Relaxed structures: ScZn3AlO6

In ScZn3AlO6, every Zn atom was replaced by Mg or Cd. Each began in the structure of ScZn3AlO6, and the atoms and the lattice relaxed within its symmetry.

ScZn3AlO6 (R3m), relaxed in LDA (VASP):
{"group": "R3m", "cell": {"a": 3.184, "c": 40.78}, "sites": [["Al", "3a", 0, 0, 0.3955], ["O", "3a", 0, 0, 0.0622], ["O", "3a", 0, 0, 0.1723], ["O", "3a", 0, 0, 0.3494], ["O", "3a", 0, 0, 0.4417], ["O", "3a", 0, 0, 0.569], ["O", "3a", 0, 0, 0.9525], ["Sc", "3a", 0, 0, 0.2607], ["Zn", "3a", 0, 0, 0.1246], ["Zn", "3a", 0, 0, 0.5216], ["Zn", "3a", 0, 0, 0.9998]]}

ScMg3AlO6 (R3m), relaxed in r2SCAN (our DFT code):
{"group": "R3m", "cell": {"a": 3.248, "c": 40.237}, "sites": [["Al", "3a", 0, 0, 0.3958], ["Mg", "3a", 0, 0, 0.0022], ["Mg", "3a", 0, 0, 0.1224], ["Mg", "3a", 0, 0, 0.52], ["O", "3a", 0, 0, 0.0627], ["O", "3a", 0, 0, 0.1713], ["O", "3a", 0, 0, 0.3499], ["O", "3a", 0, 0, 0.4419], ["O", "3a", 0, 0, 0.5688], ["O", "3a", 0, 0, 0.9536], ["Sc", "3a", 0, 0, 0.261]]}

ScMg3AlO6 (R3m), relaxed in LDA (VASP):
{"group": "R3m", "cell": {"a": 3.22, "c": 39.912}, "sites": [["Al", "3a", 0, 0, 0.6042], ["Mg", "3a", 0, 0, 0.4798], ["Mg", "3a", 0, 0, 0.8774], ["Mg", "3a", 0, 0, 0.9982], ["O", "3a", 0, 0, 0.0467], ["O", "3a", 0, 0, 0.431], ["O", "3a", 0, 0, 0.5579], ["O", "3a", 0, 0, 0.6503], ["O", "3a", 0, 0, 0.8285], ["O", "3a", 0, 0, 0.9373], ["Sc", "3a", 0, 0, 0.7391]]}

ScCd3AlO6 (R3m), relaxed in r2SCAN (our DFT code):
{"group": "R3m", "cell": {"a": 3.362, "c": 44.915}, "sites": [["Al", "3a", 0, 0, 0.3944], ["Cd", "3a", 0, 0, 0.1225], ["Cd", "3a", 0, 0, 0.5252], ["Cd", "3a", 0, 0, 0.9999], ["O", "3a", 0, 0, 0.0607], ["O", "3a", 0, 0, 0.171], ["O", "3a", 0, 0, 0.353], ["O", "3a", 0, 0, 0.4355], ["O", "3a", 0, 0, 0.5738], ["O", "3a", 0, 0, 0.9508], ["Sc", "3a", 0, 0, 0.2626]]}

ScCd3AlO6 (R3m), relaxed in PBEsol (our DFT code):
{"group": "R3m", "cell": {"a": 3.351, "c": 44.809}, "sites": [["Al", "3a", 0, 0, 0.6056], ["Cd", "3a", 0, 0, 0.0006], ["Cd", "3a", 0, 0, 0.4745], ["Cd", "3a", 0, 0, 0.8771], ["O", "3a", 0, 0, 0.0494], ["O", "3a", 0, 0, 0.4261], ["O", "3a", 0, 0, 0.5643], ["O", "3a", 0, 0, 0.6473], ["O", "3a", 0, 0, 0.8288], ["O", "3a", 0, 0, 0.9393], ["Sc", "3a", 0, 0, 0.7375]]}

ScCd3AlO6 (R3m), relaxed in LDA (VASP):
{"group": "R3m", "cell": {"a": 3.323, "c": 44.585}, "sites": [["Al", "3a", 0, 0, 0.3944], ["Cd", "3a", 0, 0, 0.123], ["Cd", "3a", 0, 0, 0.5257], ["Cd", "3a", 0, 0, 0.9992], ["O", "3a", 0, 0, 0.0606], ["O", "3a", 0, 0, 0.1712], ["O", "3a", 0, 0, 0.3527], ["O", "3a", 0, 0, 0.4356], ["O", "3a", 0, 0, 0.574], ["O", "3a", 0, 0, 0.9505], ["Sc", "3a", 0, 0, 0.2625]]}

ScCd3AlO6 (R3m), held on the lattice of ScZn3AlO6, relaxed in r2SCAN (our DFT code):
{"group": "R3m", "cell": {"a": 3.216, "c": 41.132}, "sites": [["Al", "3a", 0, 0, 0.6057], ["Cd", "3a", 0, 0, 0.0012], ["Cd", "3a", 0, 0, 0.4746], ["Cd", "3a", 0, 0, 0.8767], ["O", "3a", 0, 0, 0.0501], ["O", "3a", 0, 0, 0.4258], ["O", "3a", 0, 0, 0.5635], ["O", "3a", 0, 0, 0.648], ["O", "3a", 0, 0, 0.8279], ["O", "3a", 0, 0, 0.9393], ["Sc", "3a", 0, 0, 0.7377]]}

ScCd3AlO6 (R3m), held on the lattice of ScZn3AlO6, relaxed in LDA (VASP):
{"group": "R3m", "cell": {"a": 3.184, "c": 40.78}, "sites": [["Al", "3a", 0, 0, 0.3942], ["Cd", "3a", 0, 0, 0.1237], ["Cd", "3a", 0, 0, 0.5259], ["Cd", "3a", 0, 0, 0.9982], ["O", "3a", 0, 0, 0.0605], ["O", "3a", 0, 0, 0.1723], ["O", "3a", 0, 0, 0.3517], ["O", "3a", 0, 0, 0.4365], ["O", "3a", 0, 0, 0.5745], ["O", "3a", 0, 0, 0.9495], ["Sc", "3a", 0, 0, 0.2623]]}
